Relaxed structures: Pna21 ZnGeN2(100) on Pna21 ZnSiN2(100)

1 cell of ZnGeN2(100) on 1 of ZnSiN2(100), with [001] along [001]; the film is strained by −2.7% and −3.1% in the plane and +2.1% along its normal. The learned potential PET-MAD placed the film on the substrate, for up to three pairs of terminations. DFT then relaxed up to 6 Å on each side of the interface, with the rest of the substrate held and the rest of the film rigid, and the same atoms of each slab alone.

The interface (14 Ge, 56 N, 14 Si and 28 Zn atoms), relaxed in r2SCAN+rVV10:
112
Lattice="5.0186 0 0 0 6.2443 0 0 0 50.4" pbc="T T F"
N 0.488 5.348 7.12
N 0.771 2.506 7.43
Zn 2.351 5.465 7.355
Si 2.385 2.41 7.679
Zn 5.017 0.754 7.948
N 3.296 3.793 7.897
Si 0.037 3.984 7.972
N 3.017 0.945 8.239
N 0.461 4.049 9.723
Si 2.495 0.767 9.94
Zn 2.489 3.928 9.923
N 0.776 0.621 10.005
N 3.289 5.623 10.577
Zn 0.011 2.342 10.702
Si 0.016 5.458 10.651
N 2.993 2.179 10.838
N 0.476 5.296 12.332
Si 2.506 2.341 12.516
Zn 2.51 5.467 12.46
N 0.771 2.505 12.605
N 3.28 3.739 13.187
Zn 0 0.777 13.332
Si 5.015 3.903 13.276
N 2.985 0.948 13.459
N 0.476 4.071 14.947
Si 2.506 0.781 15.13
Zn 2.51 3.899 15.074
N 0.771 0.617 15.219
N 3.28 5.627 15.802
Zn 0 2.345 15.947
Si 5.015 5.463 15.89
N 2.985 2.174 16.074
N 0.476 5.296 17.561
Si 2.506 2.341 17.745
Zn 2.51 5.467 17.688
N 0.771 2.505 17.833
N 3.28 3.739 18.416
Si 5.015 3.903 18.505
Zn 0 0.777 18.561
N 2.985 0.948 18.688
N 0.478 4.072 20.172
Zn 2.507 3.905 20.293
N 0.767 0.619 20.448
Si 2.504 0.784 20.355
N 3.276 5.626 21.02
Si 5.012 5.462 21.116
Zn 5.017 2.349 21.162
N 2.985 2.188 21.283
N 0.469 5.291 22.789
Si 2.5 2.347 22.95
Zn 2.5 5.452 22.898
N 0.766 2.506 23.042
N 3.27 3.739 23.647
Si 5.009 3.894 23.73
Zn 5.01 0.779 23.754
N 2.995 0.929 23.841
N 0.487 4.02 25.4
Zn 2.489 3.899 25.527
Ge 2.482 0.812 25.611
N 0.649 0.716 25.655
Ge 4.99 5.459 26.442
N 3.155 5.551 26.405
Zn 5.004 2.389 26.485
N 3.013 2.28 26.594
N 0.501 5.383 28.213
Zn 2.49 5.491 28.307
Ge 2.479 2.35 28.36
N 0.645 2.438 28.39
N 3.155 3.838 29.178
Ge 4.987 3.924 29.215
Zn 5 0.775 29.254
N 3.011 0.881 29.347
N 0.501 4.003 30.982
Ge 2.478 0.805 31.116
Zn 2.491 3.902 31.073
N 0.645 0.711 31.158
N 3.155 5.561 31.941
Zn 5 2.369 32.027
Ge 4.988 5.466 31.984
N 3.01 2.268 32.118
N 0.501 5.392 33.757
Zn 2.491 5.492 33.848
Ge 2.479 2.345 33.891
N 0.646 2.439 33.933
N 3.155 3.833 34.717
Zn 5 0.781 34.802
Ge 4.989 3.928 34.758
N 3.01 0.882 34.893
N 0.501 4.003 36.532
Zn 2.491 3.902 36.624
N 0.645 0.711 36.709
Ge 2.478 0.805 36.666
Ge 4.988 5.466 37.534
N 3.155 5.561 37.491
Zn 5 2.369 37.577
N 3.01 2.268 37.669
N 0.506 5.393 39.306
Zn 2.495 5.501 39.41
Ge 2.499 2.332 39.454
N 0.659 2.425 39.472
Ge 4.976 3.91 40.249
Zn 4.981 0.794 40.313
N 3.153 3.838 40.261
N 2.997 0.87 40.466
N 0.521 4.004 42.051
N 0.669 0.772 42.312
Ge 2.514 0.902 42.323
Zn 2.483 3.871 42.264
Ge 4.861 5.512 42.745
Zn 4.817 2.397 42.981
N 3.145 5.562 43.026
N 2.97 2.323 43.28

The strained slab of Pna21 ZnGeN2(100) alone (14 Ge, 28 N and 14 Zn atoms), relaxed in r2SCAN+rVV10:
56
Lattice="5.0186 0 0 0 6.2443 0 0 0 32" pbc="T T F"
N 0.465 3.942 7.029
N 0.634 0.712 7.307
Zn 2.321 3.868 7.332
Ge 2.355 0.755 7.565
Ge 0.009 5.365 7.989
N 3.182 5.495 8.03
Zn 4.999 2.399 8.058
N 3.036 2.262 8.277
N 0.489 5.4 9.857
Zn 2.473 5.48 10.008
N 0.645 2.434 10.069
Ge 2.465 2.359 10.071
Zn 5.007 0.769 10.909
N 3.167 3.846 10.85
Ge 5.007 3.942 10.868
N 3.015 0.88 11.019
Zn 2.491 3.902 12.749
N 0.501 4.003 12.658
N 0.645 0.711 12.834
Ge 2.478 0.805 12.791
N 3.155 5.561 13.617
Zn 5 2.369 13.702
Ge 4.988 5.466 13.659
N 3.01 2.268 13.794
N 0.501 5.392 15.433
Zn 2.491 5.492 15.524
Ge 2.479 2.345 15.567
N 0.646 2.439 15.608
N 3.155 3.833 16.393
Ge 4.989 3.928 16.434
Zn 5 0.781 16.477
N 3.01 0.882 16.568
N 0.501 4.003 18.208
Ge 2.478 0.805 18.342
Zn 2.491 3.902 18.299
N 0.645 0.711 18.384
Ge 4.988 5.466 19.21
N 3.155 5.561 19.167
N 3.01 2.268 19.344
Zn 5 2.369 19.253
N 0.506 5.393 20.982
Ge 2.499 2.332 21.13
N 0.659 2.425 21.148
Zn 2.495 5.501 21.085
N 3.153 3.838 21.936
Ge 4.976 3.91 21.924
Zn 4.981 0.794 21.988
N 2.997 0.87 22.142
N 0.521 4.004 23.727
Zn 2.483 3.871 23.939
N 0.669 0.772 23.987
Ge 2.514 0.902 23.998
Ge 4.861 5.512 24.42
Zn 4.817 2.397 24.657
N 3.145 5.562 24.701
N 2.97 2.323 24.956
